Relaxed point defects in CsLu2CuTeSe3 (Cmcm)

Each is one defect in a periodic cell, named by the atoms that it adds and removes. Nearby atoms may have rearranged, and its site needn't be the most stable one. Unless it was free, the lattice is the bulk crystal's, which may come from another functional.

Se in place of one Cs atom (Cs5Cu6Lu12Se19Te6, charge +3), loosely relaxed in r2SCAN+rVV10:
48
Lattice="-6.2305 -7.3143 0 6.2305 -7.3143 0 0 0 14.3161" pbc="T T T"
Te 0.03 -14.443 0.445
Lu -4.076 -9.381 0.813
Lu 4.145 -9.363 0.784
Lu 0.007 -9.351 0.892
Se -2.044 -11.13 1.512
Se 2.095 -11.061 1.527
Se 0.022 -3.692 1.537
Cs 2.107 -5.751 3.529
Cs -2.131 -5.703 3.533
Cu 0.04 -2.271 3.549
Cu 1.564 -10.054 3.575
Cu -1.798 -9.985 3.572
Se -3.931 -8.6 3.588
Se 3.997 -8.58 3.601
Se -0.069 -8.385 3.583
Se 6.14 -7.207 3.863
Se -2.008 -11.219 5.602
Se 2.03 -11.166 5.605
Se 0.009 -3.746 5.589
Lu -0.001 -9.361 6.239
Lu -4.025 -9.493 6.289
Lu 4.073 -9.49 6.334
Te 0.006 -14.539 6.68
Te 2.109 -7.291 7.149
Te -2.112 -7.278 7.161
Lu 0.007 -5.229 8.068
Lu 4.117 -5.152 8.12
Lu -4.12 -5.144 8.126
Se 0 -10.788 8.673
Se -2.049 -3.445 8.728
Se 2.06 -3.438 8.713
Cu -0.003 -12.088 10.739
Cs -2.043 -8.779 10.729
Cs 2.049 -8.789 10.724
Se -4.164 -6.06 10.731
Se 4.174 -6.074 10.718
Se 0.011 -6.047 10.71
Cu -2.079 -4.826 10.736
Cu 2.098 -4.813 10.728
Cs 0.012 -1.461 10.781
Se -2.062 -3.45 12.745
Se 2.091 -3.452 12.747
Se 0.014 -10.771 12.783
Lu 0.012 -5.209 13.35
Lu -4.148 -5.17 13.386
Lu 4.166 -5.179 13.366
Te -2.073 -7.264 14.275
Te 2.096 -7.267 14.268

Se in place of one Cs atom (Cs5Cu6Lu12Se19Te6, charge -1), loosely relaxed in r2SCAN+rVV10:
48
Lattice="-6.2305 -7.3143 0 6.2305 -7.3143 0 0 0 14.3161" pbc="T T T"
Te 2.114 -7.309 0.02
Te -2.081 -7.201 0.072
Lu -0.066 -9.357 1.024
Lu -4.34 -9.211 1.033
Lu 4.071 -9.467 1.16
Se -2.187 -11.002 1.547
Se 1.928 -11.207 1.609
Se 5.763 -7.298 1.58
Se -0.015 -3.853 1.611
Cu 2 -9.84 3.635
Se -0.006 -8.457 3.64
Cs -2.184 -5.812 3.642
Cs 2.223 -5.822 3.586
Cu -2.067 -9.773 3.666
Se -4.182 -8.519 3.699
Cu 0.008 -2.566 3.703
Se 4.111 -8.625 3.783
Se -2.032 -11.212 5.644
Se 2.016 -11.216 5.66
Se 0.007 -3.934 5.7
Lu -4.124 -9.481 6.225
Lu -0.006 -9.446 6.214
Lu 4.138 -9.507 6.314
Te 6.216 -7.311 7.099
Te -2.094 -7.346 7.231
Te 2.084 -7.342 7.221
Lu -4.21 -5.244 8.101
Lu 4.18 -5.23 8.13
Lu 0 -5.279 8.162
Se -0.005 -10.762 8.726
Se -2.101 -3.548 8.745
Se 2.096 -3.526 8.71
Cs 0.02 -1.54 10.481
Cu -0.026 -12.045 10.801
Cs -2.131 -8.779 10.788
Cs 2.103 -8.777 10.754
Se -0.014 -6.09 10.815
Se -4.155 -6.007 10.779
Se 4.152 -6.043 10.785
Cu 2.048 -4.792 10.811
Cu -2.069 -4.761 10.872
Se -0.004 -10.649 12.816
Se 2.094 -3.434 12.849
Se -1.91 -3.279 12.836
Lu 0.045 -5.191 13.442
Lu -4.028 -4.918 13.356
Te -5.92 -7.193 13.497
Lu 4.182 -5.15 13.467

Se in place of one Cs atom (Cs5Cu6Lu12Se19Te6, charge -3), relaxed in r2SCAN+rVV10:
48
Lattice="-6.2305 -7.3143 0 6.2305 -7.3143 0 0 0 14.3161" pbc="T T T"
Te -1.99 -7.182 0.088
Lu 0.068 -9.385 1.025
Lu -4.216 -9.206 0.99
Lu 4.386 -8.933 1.038
Se 2.214 -10.991 1.507
Se -2.158 -10.805 1.578
Se 0.003 -3.695 1.556
Se 5.212 -6.467 1.911
Cs 2.228 -5.817 3.512
Cs -2.151 -5.713 3.571
Cu 1.87 -9.929 3.675
Cu -2.156 -9.687 3.718
Se -4.251 -8.375 3.662
Se -0.031 -8.44 3.663
Cu -0.002 -2.479 3.681
Se 4.012 -8.756 3.782
Se 1.962 -11.286 5.687
Se -2.087 -11.192 5.655
Se 0.02 -3.911 5.683
Lu -0.034 -9.488 6.199
Lu -4.149 -9.433 6.175
Lu 4.095 -9.519 6.259
Te 6.188 -7.311 7.054
Te -2.091 -7.364 7.237
Te 2.055 -7.373 7.217
Lu -4.24 -5.287 8.134
Lu 0.003 -5.29 8.15
Lu 4.168 -5.299 8.208
Se -0.039 -10.788 8.739
Se -2.123 -3.586 8.68
Se 2.11 -3.545 8.674
Cs -0.001 -1.585 10.36
Se -4.118 -6.061 10.738
Cu -0.004 -12.151 10.787
Cs 2.078 -8.848 10.772
Se 0.009 -6.119 10.774
Se 4.167 -6.126 10.814
Cu -2.031 -4.796 10.803
Cu 2.087 -4.825 10.783
Cs -2.126 -8.841 10.882
Se -2.022 -3.396 12.798
Se 0.003 -10.826 12.868
Se 2.265 -3.615 12.903
Lu -4.092 -5.16 13.44
Lu 0.055 -5.1 13.392
Te -5.908 -7.619 13.463
Lu 4.407 -5.421 13.847
Te 1.997 -7.331 14.223

Se in place of one Cs atom (Cs5Cu6Lu12Se19Te6, charge +2, atomic moments summing to 0.8 μB), loosely relaxed in r2SCAN+rVV10:
48
Lattice="-6.2305 -7.3143 0 6.2305 -7.3143 0 0 0 14.3161" pbc="T T T"
Te 0.013 -14.491 0.329
Lu 4.155 -9.358 0.798
Lu -4.064 -9.383 0.858
Lu 0.012 -9.373 0.907
Se -2.024 -11.148 1.513
Se 2.099 -11.094 1.515
Se 0.016 -3.693 1.549
Cs -2.109 -5.705 3.543
Cs 2.124 -5.704 3.546
Cu 1.619 -10.054 3.569
Cu -1.795 -9.959 3.57
Se -3.875 -8.59 3.573
Se 3.854 -8.619 3.588
Se -0.02 -8.391 3.583
Cu 0.043 -2.276 3.567
Se 5.995 -7.202 4.003
Se -1.982 -11.225 5.608
Se 2.011 -11.203 5.607
Se 0.007 -3.739 5.594
Lu -4.008 -9.485 6.212
Lu 0.001 -9.374 6.223
Lu 4.053 -9.497 6.27
Te -0.024 -14.527 6.708
Te -2.085 -7.283 7.164
Te 2.096 -7.297 7.161
Lu 0.014 -5.214 8.088
Lu -4.109 -5.139 8.127
Lu 4.107 -5.131 8.126
Se 0.012 -10.771 8.68
Se -2.047 -3.426 8.706
Se 2.054 -3.406 8.69
Cu 0.012 -12.101 10.729
Cs -2.042 -8.773 10.734
Cs 2.062 -8.769 10.734
Se -4.153 -6.081 10.713
Se 4.172 -6.074 10.711
Se 0.017 -6.037 10.721
Cu -2.081 -4.804 10.72
Cu 2.109 -4.777 10.714
Cs 0.012 -1.485 10.799
Se 0.018 -10.762 12.77
Se -2.079 -3.458 12.757
Se 2.099 -3.449 12.764
Lu -4.165 -5.197 13.367
Lu 0.011 -5.187 13.357
Lu 4.175 -5.187 13.363
Te -2.044 -7.265 14.283
Te 2.079 -7.269 14.285

Se in place of one Cs atom (Cs5Cu6Lu12Se19Te6, charge -2, atomic moments summing to 0.6 μB), loosely relaxed in r2SCAN+rVV10:
48
Lattice="-6.2305 -7.3143 0 6.2305 -7.3143 0 0 0 14.3161" pbc="T T T"
Te -2.011 -7.214 0.085
Lu 0.039 -9.382 1.038
Lu -4.171 -9.275 1.02
Lu 4.295 -9.117 1.043
Se 2.157 -11.04 1.536
Se -2.133 -10.899 1.602
Se 0.016 -3.741 1.569
Se 5.357 -6.589 1.69
Cs 2.208 -5.81 3.542
Cs -2.152 -5.741 3.591
Cu 1.928 -9.868 3.677
Cu -2.154 -9.694 3.71
Se -4.253 -8.397 3.654
Se -0.03 -8.446 3.661
Cu -0.015 -2.49 3.676
Se 4.055 -8.665 3.778
Se 1.982 -11.26 5.672
Se -2.083 -11.194 5.651
Se 0.011 -3.902 5.676
Lu -0.031 -9.48 6.211
Lu -4.15 -9.438 6.19
Lu 4.101 -9.509 6.261
Te 6.193 -7.312 7.088
Te -2.103 -7.351 7.227
Te 2.066 -7.355 7.218
Lu -4.222 -5.258 8.125
Lu -0.004 -5.269 8.147
Lu 4.158 -5.265 8.193
Se -0.029 -10.792 8.743
Se -2.114 -3.55 8.701
Se 2.095 -3.523 8.693
Cs 0.008 -1.58 10.463
Se -4.125 -6.066 10.746
Cu -0.001 -12.138 10.793
Cs -2.095 -8.834 10.845
Cs 2.068 -8.837 10.764
Se 0.002 -6.102 10.78
Se 4.162 -6.108 10.828
Cu -2.051 -4.794 10.806
Cu 2.077 -4.814 10.787
Se -2.011 -3.37 12.799
Se 0.01 -10.81 12.873
Se 2.209 -3.553 12.88
Lu -4.061 -5.127 13.412
Lu 0.041 -5.126 13.397
Te -5.905 -7.573 13.575
Lu 4.312 -5.357 13.69
Te 1.996 -7.333 14.247

Se in place of one Lu atom (Cs6Cu6Lu11Se19Te6, charge +1), loosely relaxed in r2SCAN+rVV10:
48
Lattice="-6.2305 -7.3143 0 6.2305 -7.3143 0 0 0 14.3161" pbc="T T T"
Te -0.001 -14.623 0.019
Te 2.035 -7.334 0.088
Se -0.005 -9.315 0.768
Lu -4.185 -9.402 0.976
Lu 4.186 -9.382 0.994
Se -1.919 -11 1.472
Se 1.917 -10.976 1.491
Se -0.009 -3.874 1.548
Se -0.024 -8.532 3.53
Cs -2.145 -5.802 3.543
Cs -0.002 -13.102 3.573
Cu -2.096 -9.789 3.608
Cu 2.06 -9.761 3.628
Se -4.184 -8.542 3.584
Se 4.165 -8.53 3.603
Cs 2.106 -5.797 3.591
Cu -0.014 -2.525 3.593
Se -2.095 -11.16 5.62
Se 2.078 -11.158 5.623
Se -0.014 -3.87 5.633
Lu -4.172 -9.423 6.21
Lu -0.005 -9.41 6.188
Lu 4.162 -9.422 6.221
Te -2.082 -7.324 7.139
Te 2.06 -7.329 7.169
Te 6.224 -7.314 7.168
Lu -4.143 -5.219 8.065
Lu -0.025 -5.218 8.117
Lu 4.121 -5.22 8.059
Se -0.006 -10.826 8.639
Se -2.085 -3.469 8.704
Se 2.06 -3.48 8.69
Cu -0.01 -12.157 10.678
Cs -2.091 -8.831 10.717
Se 4.14 -6.042 10.744
Cs -0.007 -1.49 10.741
Cs 2.064 -8.819 10.752
Se -0.014 -6.109 10.755
Se -4.157 -6.033 10.756
Cu -2.056 -4.788 10.767
Cu 2.036 -4.797 10.755
Se -0.008 -10.866 12.784
Se -2.078 -3.462 12.827
Se 2.064 -3.467 12.809
Lu -4.142 -5.207 13.378
Lu -0.009 -5.19 13.36
Lu 4.126 -5.215 13.352
Te -2.065 -7.382 14.298

Se in place of one Lu atom (Cs6Cu6Lu11Se19Te6, charge -1), loosely relaxed in r2SCAN+rVV10:
48
Lattice="-6.2305 -7.3143 0 6.2305 -7.3143 0 0 0 14.3161" pbc="T T T"
Te 6.227 -7.314 0.002
Te 2.118 -7.198 0.072
Se 0.003 -9.054 0.744
Lu -4.135 -9.364 0.961
Lu 4.138 -9.356 0.974
Se -1.827 -10.831 1.404
Se 1.816 -10.804 1.425
Se -0.007 -3.825 1.529
Cs -0.005 -13.05 3.501
Cs -2.144 -5.784 3.524
Cu -2.008 -9.74 3.634
Se -4.168 -8.542 3.594
Se 4.154 -8.529 3.607
Cs 2.115 -5.774 3.566
Cu -0.012 -2.505 3.602
Cu 1.993 -9.725 3.654
Se -0.013 -8.383 3.962
Se -2.098 -11.202 5.642
Se 2.083 -11.203 5.644
Se -0.014 -3.877 5.637
Lu -4.147 -9.448 6.204
Lu 4.139 -9.445 6.212
Lu -0.002 -9.47 6.302
Te -0.003 -0.031 7.121
Te 2.081 -7.352 7.229
Te -2.109 -7.347 7.215
Lu -4.158 -5.27 8.112
Lu -0.021 -5.251 8.118
Lu 4.135 -5.273 8.107
Se -0.009 -10.893 8.719
Se -2.091 -3.496 8.703
Se 2.07 -3.504 8.694
Cu -0.016 -12.353 10.649
Cs -2.022 -8.871 10.747
Se -4.095 -6.211 10.711
Se 4.071 -6.225 10.698
Cs -0.008 -1.535 10.717
Cs 1.991 -8.873 10.775
Se -0.015 -6.098 10.762
Cu -2.089 -4.819 10.763
Cu 2.069 -4.832 10.752
Se -0.018 -10.982 12.552
Se 2.072 -3.461 12.79
Se -2.097 -3.447 12.801
Lu -4.212 -5.186 13.273
Lu 4.191 -5.199 13.255
Lu -0.022 -5.174 13.365
Te -2.14 -7.247 14.303

Se in place of one Lu atom (Cs6Cu6Lu11Se19Te6, charge -3), loosely relaxed in r2SCAN+rVV10:
48
Lattice="-6.2305 -7.3143 0 6.2305 -7.3143 0 0 0 14.3161" pbc="T T T"
Se -0.04 -7.602 0.147
Lu -4.167 -9.581 1.027
Lu 4.16 -9.56 1.021
Se -2.121 -11.17 1.564
Se 2.113 -11.156 1.567
Se -0.011 -3.956 1.569
Cs -0.002 -13.095 3.485
Cs -2.057 -5.972 3.484
Cs 2.037 -5.973 3.5
Cu -2.093 -9.862 3.598
Cu 2.077 -9.851 3.597
Se -4.198 -8.591 3.641
Se 4.188 -8.581 3.64
Cu -0.01 -2.578 3.596
Se -0.01 -8.637 3.719
Se -2.116 -11.263 5.65
Se 2.107 -11.256 5.649
Se -0.01 -3.941 5.635
Lu -4.141 -9.491 6.202
Lu 0 -9.483 6.174
Lu 4.145 -9.485 6.201
Te -2.1 -7.353 7.196
Te 2.08 -7.362 7.2
Te -0.007 -0.039 7.159
Lu -0.014 -5.254 8.118
Lu -4.187 -5.227 8.153
Lu 4.148 -5.235 8.153
Se -0.014 -10.787 8.7
Se -2.072 -3.48 8.708
Se 2.056 -3.48 8.71
Se -4.178 -6.071 10.729
Se -0.006 -6.117 10.704
Se 4.157 -6.083 10.729
Cu -2.082 -4.84 10.75
Cu -0.014 -12.07 10.795
Cs -2.099 -8.789 10.809
Cs 2.079 -8.8 10.815
Cu 2.072 -4.841 10.752
Cs -0.007 -1.471 10.774
Se -0.021 -10.686 12.749
Se -2.053 -3.495 12.779
Se 2.045 -3.485 12.773
Lu 1.943 -12.343 13.424
Lu 0.004 -5.235 13.357
Lu 4.253 -5.045 13.416
Te -2.728 -7.337 14.27
Te 2.666 -7.328 14.273
Te 6.216 -7.33 14.299

Se in place of one Lu atom (Cs6Cu6Lu11Se19Te6, charge +2, atomic moments summing to 0.8 μB), loosely relaxed in r2SCAN+rVV10:
48
Lattice="-6.2305 -7.3143 0 6.2305 -7.3143 0 0 0 14.3161" pbc="T T T"
Te -0.005 -14.612 0.018
Te 2.034 -7.337 0.093
Se -0.007 -9.324 0.722
Lu -4.192 -9.407 0.936
Lu 4.186 -9.389 0.951
Se -1.922 -10.993 1.462
Se 1.916 -10.969 1.479
Se -0.013 -3.869 1.547
Se -0.022 -8.599 3.538
Cs -0.004 -13.101 3.579
Cu -2.091 -9.785 3.602
Cu 2.064 -9.761 3.618
Se -4.181 -8.592 3.59
Se 4.161 -8.579 3.605
Cs -2.136 -5.802 3.555
Cs 2.099 -5.797 3.598
Cu -0.014 -2.516 3.596
Se -2.099 -11.124 5.623
Se 2.078 -11.125 5.622
Se -0.015 -3.848 5.639
Lu -0.004 -9.396 6.239
Lu -4.183 -9.412 6.258
Lu 4.169 -9.417 6.265
Te -2.088 -7.315 7.143
Te 2.064 -7.319 7.168
Te 6.221 -7.302 7.16
Lu -4.14 -5.217 8.062
Lu -0.024 -5.219 8.115
Lu 4.119 -5.215 8.056
Se -0.006 -10.834 8.648
Se -2.085 -3.477 8.711
Se 2.059 -3.486 8.697
Cu -0.008 -12.16 10.672
Cs -2.093 -8.83 10.715
Se -0.013 -6.101 10.749
Se 4.143 -6.026 10.741
Cu 2.038 -4.803 10.749
Cs -0.005 -1.491 10.736
Cs 2.065 -8.822 10.752
Se -4.158 -6.017 10.755
Cu -2.056 -4.793 10.763
Se -0.005 -10.859 12.776
Se -2.079 -3.464 12.817
Se 2.065 -3.472 12.799
Lu -4.134 -5.211 13.387
Lu -0.007 -5.188 13.361
Lu 4.123 -5.216 13.356
Te -2.055 -7.389 14.305

Se in place of one Lu atom (Cs6Cu6Lu11Se19Te6, charge -2, atomic moments summing to 0.7 μB), loosely relaxed in r2SCAN+rVV10:
48
Lattice="-6.2305 -7.3143 0 6.2305 -7.3143 0 0 0 14.3161" pbc="T T T"
Se -0.036 -7.611 0.152
Lu -4.191 -9.615 1.044
Lu 4.176 -9.591 1.035
Se -2.154 -11.224 1.57
Se 2.142 -11.214 1.572
Se -0.014 -4.012 1.575
Cs -0.002 -13.114 3.499
Cu -2.083 -9.879 3.572
Cu 2.066 -9.869 3.571
Se -4.197 -8.61 3.634
Se 4.184 -8.603 3.632
Cs -2.057 -5.969 3.56
Cs 2.038 -5.967 3.564
Cu -0.009 -2.605 3.584
Se -0.011 -8.665 3.659
Se -2.115 -11.239 5.65
Se -0.008 -3.925 5.65
Se 2.103 -11.234 5.65
Lu -4.151 -9.476 6.217
Lu -0.001 -9.472 6.168
Lu 4.152 -9.472 6.216
Te -2.099 -7.356 7.199
Te 2.082 -7.36 7.197
Te -0.005 -0.027 7.153
Lu -0.014 -5.258 8.119
Lu -4.182 -5.227 8.145
Lu 4.149 -5.233 8.142
Se -0.012 -10.793 8.688
Se -2.069 -3.487 8.705
Se 2.055 -3.488 8.707
Se -4.175 -6.059 10.74
Se -0.006 -6.116 10.724
Se 4.155 -6.065 10.738
Cu -0.011 -12.046 10.799
Cs -2.104 -8.787 10.769
Cs 2.089 -8.799 10.774
Cu -2.077 -4.83 10.756
Cu 2.063 -4.828 10.759
Cs -0.01 -1.46 10.76
Se -0.016 -10.652 12.752
Se -2.061 -3.464 12.775
Se 2.049 -3.452 12.771
Lu -0.003 -5.189 13.334
Lu 1.94 -12.327 13.396
Lu 4.259 -5.023 13.389
Te -2.717 -7.334 14.299
Te 2.657 -7.32 14.29
Te 6.218 -7.323 14.302

Se in place of one Cu atom (Cs6Cu5Lu12Se19Te6, charge +3), loosely relaxed in r2SCAN+rVV10:
48
Lattice="-6.2305 -7.3143 0 6.2305 -7.3143 0 0 0 14.3161" pbc="T T T"
Te -2.033 -7.259 0.024
Te 2.026 -7.272 0.012
Te 6.224 -7.318 0.029
Lu -4.002 -9.328 0.788
Lu 3.997 -9.317 0.807
Lu -0.004 -9.449 0.936
Se -2.073 -11.199 1.498
Se 2.062 -11.186 1.502
Se -0.019 -3.606 1.509
Cs 0.005 -13.224 3.58
Cu -1.827 -9.988 3.581
Cu 1.859 -9.951 3.58
Se -3.812 -8.647 3.581
Se 3.824 -8.603 3.579
Se -0.004 -8.498 3.58
Cs -2.018 -5.698 3.58
Cs 1.996 -5.69 3.579
Se 0.025 -2.257 3.58
Se -2.076 -11.195 5.665
Se 2.063 -11.187 5.657
Se -0.017 -3.603 5.652
Lu -0.002 -9.448 6.224
Lu -4.004 -9.324 6.372
Lu 3.998 -9.315 6.353
Te -2.039 -7.265 7.13
Te 2.028 -7.273 7.146
Te -0.002 -0.006 7.129
Lu -4.198 -5.222 8.134
Lu 4.189 -5.226 8.137
Lu -0.002 -5.334 8.231
Se -0.002 -10.764 8.706
Se -2.023 -3.531 8.666
Se 2.026 -3.533 8.678
Cu -0.008 -12.116 10.738
Cs -2.151 -8.868 10.739
Cs 2.143 -8.87 10.737
Se -0.009 -6.206 10.74
Se -4.159 -6.094 10.738
Se 4.153 -6.103 10.739
Cu 2.053 -4.862 10.737
Cu -2.062 -4.849 10.738
Cs 0.001 -1.5 10.739
Se -0.003 -10.764 12.77
Se -2.023 -3.531 12.81
Se 2.024 -3.533 12.796
Lu -0.002 -5.331 13.245
Lu -4.198 -5.22 13.343
Lu 4.187 -5.223 13.339

Te in place of one Cs atom (Cs5Cu6Lu12Se18Te7, charge +1), loosely relaxed in r2SCAN+rVV10:
48
Lattice="-6.2305 -7.3143 0 6.2305 -7.3143 0 0 0 14.3161" pbc="T T T"
Te 6.162 -7.239 0.176
Lu -4.251 -9.399 0.798
Lu -0.009 -9.418 0.94
Lu 4.08 -9.485 0.97
Se -2.179 -11.081 1.513
Se -0.018 -3.885 1.492
Se 1.99 -11.23 1.557
Se -4.356 -8.495 3.546
Cu -0.074 -2.626 3.547
Cu -1.435 -10.245 3.557
Cu 2.127 -9.863 3.566
Se 4.146 -8.593 3.552
Se 0.097 -8.496 3.576
Cs -2.038 -5.834 3.585
Cs 2.189 -5.819 3.563
Te 0.529 -13.628 3.931
Se -2.105 -11.103 5.62
Se 0.01 -3.849 5.636
Se 2.045 -11.084 5.679
Lu 4.108 -9.434 6.137
Lu -4.157 -9.429 6.242
Lu 0.008 -9.336 6.218
Te 0.018 -14.37 6.655
Te -2.124 -7.283 7.166
Te 2.112 -7.28 7.194
Lu -0.02 -5.21 8.109
Lu -4.093 -5.079 8.145
Lu 4.085 -5.095 8.123
Se -0.015 -10.738 8.683
Se -2.023 -3.367 8.69
Se 2.026 -3.374 8.706
Cu -0.026 -12.1 10.712
Se -4.177 -6.071 10.703
Se -0.029 -6.07 10.716
Se 4.134 -6.067 10.7
Cu -2.112 -4.767 10.708
Cu 2.052 -4.802 10.689
Cs -2.079 -8.792 10.754
Cs 2.052 -8.797 10.758
Cs -0.029 -1.456 10.842
Se -0.03 -10.796 12.79
Se -2.114 -3.487 12.792
Se 2.047 -3.497 12.752
Lu -0.05 -5.255 13.36
Lu -4.195 -5.225 13.373
Lu 4.135 -5.223 13.376
Te -2.13 -7.327 14.308
Te 2.06 -7.331 14.289

Te in place of one Cs atom (Cs5Cu6Lu12Se18Te7, charge +3), loosely relaxed in r2SCAN+rVV10:
48
Lattice="-6.2305 -7.3143 0 6.2305 -7.3143 0 0 0 14.3161" pbc="T T T"
Te -0.009 -14.49 0.417
Lu -4.081 -9.442 0.795
Lu 4.088 -9.445 0.797
Lu 0.006 -9.366 0.909
Se -2.062 -11.152 1.53
Se 2.058 -11.149 1.54
Se -0.002 -3.716 1.538
Te 0.018 -14.302 3.573
Cu -1.63 -10.073 3.576
Cu 1.685 -10.023 3.573
Se -3.991 -8.569 3.575
Se 4.005 -8.557 3.572
Se 0.004 -8.392 3.573
Cs -2.068 -5.718 3.575
Cs 2.072 -5.72 3.572
Cu 0.003 -2.272 3.575
Se 2.055 -11.155 5.604
Se -2.06 -11.148 5.624
Se -0.001 -3.711 5.617
Lu 0.012 -9.365 6.236
Lu -4.078 -9.441 6.348
Lu 4.08 -9.444 6.345
Te -0.001 -14.493 6.73
Te -2.092 -7.288 7.153
Te 2.098 -7.279 7.166
Lu -4.137 -5.169 8.123
Lu -0.002 -5.217 8.106
Lu 4.133 -5.171 8.123
Se -0.002 -10.781 8.676
Se -2.069 -3.444 8.726
Se 2.071 -3.443 8.723
Cu 0 -12.102 10.732
Cs -2.039 -8.784 10.736
Cs 2.042 -8.785 10.733
Se -4.168 -6.093 10.734
Se 0.002 -6.054 10.733
Se 4.166 -6.09 10.733
Cu -2.094 -4.824 10.731
Cu 2.095 -4.819 10.729
Cs 0.001 -1.483 10.734
Se -2.075 -3.445 12.736
Se 2.075 -3.444 12.734
Se 0.004 -10.782 12.787
Lu -4.141 -5.171 13.345
Lu 4.136 -5.166 13.342
Lu -0.002 -5.21 13.359
Te -2.094 -7.278 14.31
Te 2.102 -7.279 14.3

Te in place of one Cs atom (Cs5Cu6Lu12Se18Te7, charge -1), loosely relaxed in r2SCAN+rVV10:
48
Lattice="-6.2305 -7.3143 0 6.2305 -7.3143 0 0 0 14.3161" pbc="T T T"
Te 2.115 -7.263 0
Lu 0.021 -9.406 0.933
Lu -4.063 -9.366 0.959
Lu 4.23 -9.23 1.113
Se -2.025 -11.185 1.505
Se 2.054 -11.186 1.485
Se 0.024 -3.738 1.553
Cu 1.161 -10.487 3.582
Cu -1.856 -9.969 3.58
Se 3.138 -8.767 3.578
Se -3.817 -8.483 3.58
Se -0.059 -8.466 3.579
Te 5.431 -7.522 3.577
Cs -2.078 -5.665 3.58
Cs 2.095 -5.672 3.578
Cu 0.413 -2.465 3.582
Se 0.027 -3.742 5.604
Se -2.022 -11.185 5.655
Se 2.056 -11.185 5.675
Lu 4.234 -9.23 6.043
Lu -4.063 -9.368 6.201
Lu 0.023 -9.404 6.227
Te -2.039 -7.257 7.161
Te 2.113 -7.259 7.161
Te -6.139 -7.329 7.354
Lu -4.149 -5.18 8.12
Lu 4.201 -5.211 8.115
Lu 0.022 -5.142 8.101
Se -2.063 -3.405 8.609
Se 0.016 -10.74 8.712
Se 2.138 -3.436 8.68
Cu 0.026 -12.106 10.737
Cs -2.043 -8.754 10.739
Cs 2.096 -8.775 10.736
Se 4.179 -6.078 10.736
Se -4.099 -6.033 10.737
Se 0.014 -6.001 10.738
Cu 2.118 -4.766 10.738
Cu -2.053 -4.677 10.734
Cs 0.031 -1.508 10.728
Se 0.014 -10.739 12.761
Se 2.133 -3.436 12.796
Se -2.061 -3.405 12.865
Lu -4.151 -5.18 13.356
Lu 4.2 -5.211 13.359
Lu 0.021 -5.146 13.376
Te -6.146 -7.333 14.126
Te -2.037 -7.257 14.313

Te in place of one Cs atom (Cs5Cu6Lu12Se18Te7, charge -3), relaxed in r2SCAN+rVV10:
48
Lattice="-6.2305 -7.3143 0 6.2305 -7.3143 0 0 0 14.3161" pbc="T T T"
Lu -4.161 -9.46 0.982
Lu 4.151 -9.471 0.984
Lu -0.012 -9.321 0.951
Se -1.999 -11.096 1.473
Se 1.977 -11.099 1.471
Se -0.004 -3.966 1.544
Te -0.046 -13.215 3.579
Cu -2.061 -9.813 3.579
Cu 2.029 -9.833 3.58
Se -4.193 -8.622 3.579
Se 4.165 -8.645 3.579
Se -0.01 -8.414 3.579
Cs -2.375 -5.806 3.579
Cs 2.352 -5.799 3.579
Cu -0.008 -2.621 3.579
Se -0.003 -3.966 5.614
Se -2 -11.097 5.686
Se 1.977 -11.101 5.688
Lu -4.162 -9.46 6.176
Lu 4.151 -9.471 6.175
Lu -0.012 -9.323 6.207
Te -2.121 -7.296 7.176
Te 2.112 -7.304 7.174
Te -0.002 -0.067 7.26
Lu -0.007 -5.262 8.091
Lu -4.214 -5.219 8.073
Lu 4.194 -5.224 8.069
Se -0.005 -10.727 8.722
Se -2.07 -3.495 8.685
Se 2.066 -3.496 8.682
Cu -0.01 -12.101 10.738
Cs -2.13 -8.824 10.738
Cs 2.122 -8.825 10.737
Se -4.172 -6.087 10.737
Se -0.005 -6.137 10.737
Se 4.161 -6.088 10.737
Cu -2.076 -4.834 10.738
Cu 2.064 -4.835 10.737
Cs -0.005 -1.527 10.737
Se -0.005 -10.726 12.752
Se -2.07 -3.494 12.79
Se 2.066 -3.496 12.792
Lu -0.007 -5.262 13.383
Lu -4.214 -5.218 13.402
Lu 4.194 -5.223 13.405
Te -0.004 -0.068 14.214
Te -2.122 -7.295 14.299
Te 2.113 -7.305 14.301

Te in place of one Cs atom (Cs5Cu6Lu12Se18Te7, charge +2, atomic moments summing to 0.7 μB), loosely relaxed in r2SCAN+rVV10:
48
Lattice="-6.2305 -7.3143 0 6.2305 -7.3143 0 0 0 14.3161" pbc="T T T"
Te -0.001 -14.513 0.408
Lu -4.067 -9.429 0.859
Lu 0.006 -9.381 0.921
Lu 4.069 -9.439 0.875
Se -2.046 -11.174 1.524
Se 2.033 -11.178 1.535
Se 0.002 -3.719 1.543
Te 0.054 -14.348 3.574
Cu -1.661 -10.035 3.575
Cu 1.711 -9.987 3.574
Se -3.822 -8.596 3.573
Se 3.848 -8.582 3.572
Se 0 -8.393 3.574
Cs -2.085 -5.703 3.574
Cs 2.089 -5.709 3.573
Cu 0.002 -2.325 3.573
Se -2.045 -11.174 5.626
Se 2.033 -11.18 5.614
Se 0.004 -3.72 5.603
Lu 0.008 -9.381 6.226
Lu -4.068 -9.431 6.284
Lu 4.071 -9.441 6.268
Te -0.002 -14.515 6.74
Te -2.087 -7.276 7.168
Te 2.088 -7.277 7.178
Lu -4.147 -5.169 8.116
Lu -0.004 -5.198 8.099
Lu 4.142 -5.171 8.117
Se 0 -10.772 8.682
Se -2.077 -3.434 8.699
Se 2.078 -3.435 8.704
Cu -0.001 -12.108 10.732
Cs -2.037 -8.775 10.733
Cs 2.039 -8.779 10.732
Se -4.165 -6.088 10.734
Se 4.164 -6.088 10.734
Se -0.001 -6.032 10.732
Cu -2.103 -4.792 10.731
Cu 2.102 -4.796 10.731
Cs -0.002 -1.479 10.732
Se 0.001 -10.771 12.781
Se -2.078 -3.434 12.764
Se 2.079 -3.436 12.758
Lu -4.148 -5.169 13.352
Lu -0.004 -5.197 13.366
Lu 4.144 -5.17 13.351
Te -2.086 -7.275 14.291
Te 2.088 -7.275 14.287
